Relaxed surfaces of ZnSnAsP (Cc)

Miller indices refer to the conventional cell with roughly a = 8.1 Å, b = 8.1 Å, c = 7.1 Å, beta = 125.2°. A slab's termination, or an adsorbate's site, needn't be the most stable one. Unless it was free, the lattice is the bulk crystal's, which may come from another functional.

A (010) slab with CO added as an adsorbate (6 As, 1 C, 1 O, 6 P, 6 Sn and 6 Zn atoms), relaxed in r2SCAN with the first 12 atoms held:
26
Lattice="7.0572 0 0 2.3633 6.6525 0 0 0 24.6735" pbc="T T F"
P 7.171 2.439 5.765
As 4.719 5.923 5.78
Sn 5.046 3.419 6.399
Zn 0.181 0.24 6.51
Zn 8.076 3.313 7.797
P 8.226 5.691 7.975
Sn 5.853 6.594 8.041
As 3.354 2.549 8.144
As 6.947 2.513 9.908
P 4.706 5.706 10.141
Sn 9.369 6.551 10.082
Zn 4.622 3.332 10.171
Zn 3.383 0.013 12.046
P 3.523 2.388 12.05
Sn 8.191 3.222 12.086
As 8.079 5.831 12.222
As 4.709 5.878 14.132
Zn 2.421 6.643 14.071
P 6.992 2.351 14.175
Sn 4.589 3.267 14.201
Zn 1.463 3.247 15.672
P 8.012 5.655 15.876
As 3.58 2.546 16.493
Sn 5.49 6.515 16.64
C 8.794 5.96 17.325
O 2.245 6.192 18.334

A (010) slab with CO added as an adsorbate (6 As, 1 C, 1 O, 6 P, 6 Sn and 6 Zn atoms), relaxed in r2SCAN with the first 12 atoms held:
26
Lattice="7.0572 0 0 2.3633 6.6525 0 0 0 24.6735" pbc="T T F"
P 7.171 2.439 5.765
As 4.719 5.923 5.78
Sn 5.046 3.419 6.399
Zn 0.181 0.24 6.51
Zn 8.076 3.313 7.797
P 8.226 5.691 7.975
Sn 5.853 6.594 8.041
As 3.354 2.549 8.144
As 6.947 2.513 9.908
P 4.706 5.706 10.141
Sn 9.369 6.551 10.082
Zn 4.622 3.332 10.171
Zn 3.438 0.006 12.007
P 3.516 2.381 12.032
Sn 8.182 3.234 12.092
As 8.127 5.844 12.263
As 4.537 5.876 14.043
Sn 4.666 3.266 14.125
P 7.042 2.372 14.182
Zn 9.254 6.646 14.358
Sn 3.883 0.069 15.784
Zn 1.245 3.443 15.864
As 3.564 2.573 16.396
P 8.374 5.747 16.391
C 7.436 2.69 17.705
O 7.242 2.478 18.795

A (010) slab with CO added as an adsorbate (6 As, 1 C, 1 O, 6 P, 6 Sn and 6 Zn atoms), relaxed in r2SCAN with the first 12 atoms held:
26
Lattice="7.0572 0 0 2.3633 6.6525 0 0 0 24.6735" pbc="T T F"
P 7.171 2.439 5.765
As 4.719 5.923 5.78
Sn 5.046 3.419 6.399
Zn 0.181 0.24 6.51
Zn 8.076 3.313 7.797
P 8.226 5.691 7.975
Sn 5.853 6.594 8.041
As 3.354 2.549 8.144
As 6.947 2.513 9.908
P 4.706 5.706 10.141
Sn 9.369 6.551 10.082
Zn 4.622 3.332 10.171
Zn 3.443 0.003 12
P 3.52 2.383 12.038
Sn 8.182 3.226 12.096
As 8.132 5.841 12.273
As 4.536 5.875 13.997
Sn 4.664 3.272 14.136
P 7.034 2.358 14.206
Zn 9.264 6.621 14.397
Zn 1.333 3.576 15.669
Sn 3.807 0.075 15.809
As 3.512 2.607 16.393
P 8.338 5.769 16.418
C 4.832 5.938 17.913
O 4.568 5.735 18.987

A (010) slab (6 As, 6 P, 6 Sn and 6 Zn atoms), relaxed in r2SCAN with the first 12 atoms held:
24
Lattice="7.0572 0 0 2.3633 6.6525 0 0 0 24.6735" pbc="T T F"
P 7.171 2.439 5.765
As 4.719 5.923 5.78
Sn 5.046 3.419 6.399
Zn 0.181 0.24 6.51
Zn 8.076 3.313 7.797
P 8.226 5.691 7.975
Sn 5.853 6.594 8.041
As 3.354 2.549 8.144
As 6.947 2.513 9.908
P 4.706 5.706 10.141
Sn 9.369 6.551 10.082
Zn 4.622 3.332 10.171
Zn 3.441 0.008 12.003
P 3.52 2.383 12.035
Sn 8.184 3.228 12.093
As 8.128 5.841 12.266
As 4.532 5.875 14.03
Sn 4.668 3.268 14.135
P 7.04 2.368 14.202
Zn 9.256 6.641 14.377
Zn 1.357 3.566 15.669
Sn 3.861 0.092 15.773
As 3.532 2.594 16.394
P 8.348 5.766 16.408

A (010) slab (6 As, 6 P, 6 Sn and 6 Zn atoms), relaxed in HSE06+D4 with the first 12 atoms held:
24
Lattice="7.0572 0 0 2.3633 6.6525 0 0 0 24.6735" pbc="T T F"
P 7.171 2.439 5.765
As 4.719 5.923 5.78
Sn 5.046 3.419 6.399
Zn 0.181 0.24 6.51
Zn 8.076 3.313 7.797
P 8.226 5.691 7.975
Sn 5.853 6.594 8.041
As 3.354 2.549 8.144
As 6.947 2.513 9.908
P 4.706 5.706 10.141
Sn 9.369 6.551 10.082
Zn 4.622 3.332 10.171
Zn 3.457 0.011 11.978
P 3.497 2.384 12.007
Sn 8.186 3.231 12.059
As 8.135 5.825 12.233
As 4.534 5.858 13.978
P 7.018 2.38 14.131
Sn 4.664 3.273 14.065
Zn 9.278 6.648 14.322
Zn 1.339 3.573 15.613
Sn 3.833 0.083 15.711
As 3.533 2.588 16.312
P 8.312 5.781 16.36

A (010) slab with CO added as an adsorbate (6 As, 1 C, 1 O, 6 P, 6 Sn and 6 Zn atoms), relaxed in HSE06+D4 with the first 12 atoms held:
26
Lattice="7.0572 0 0 2.3633 6.6525 0 0 0 24.6735" pbc="T T F"
P 7.171 2.439 5.765
As 4.719 5.923 5.78
Sn 5.046 3.419 6.399
Zn 0.181 0.24 6.51
Zn 8.076 3.313 7.797
P 8.226 5.691 7.975
Sn 5.853 6.594 8.041
As 3.354 2.549 8.144
As 6.947 2.513 9.908
P 4.706 5.706 10.141
Sn 9.369 6.551 10.082
Zn 4.622 3.332 10.171
Zn 3.395 0.021 12.03
P 3.501 2.397 12.034
Sn 8.191 3.23 12.054
As 8.082 5.818 12.187
Zn 2.435 6.647 14.015
P 6.976 2.358 14.108
Sn 4.589 3.264 14.148
As 4.716 5.862 14.101
Zn 1.458 3.244 15.607
P 7.99 5.663 15.779
As 3.584 2.538 16.422
Sn 5.5 6.523 16.573
C 8.812 5.987 17.202
O 2.287 6.232 18.186
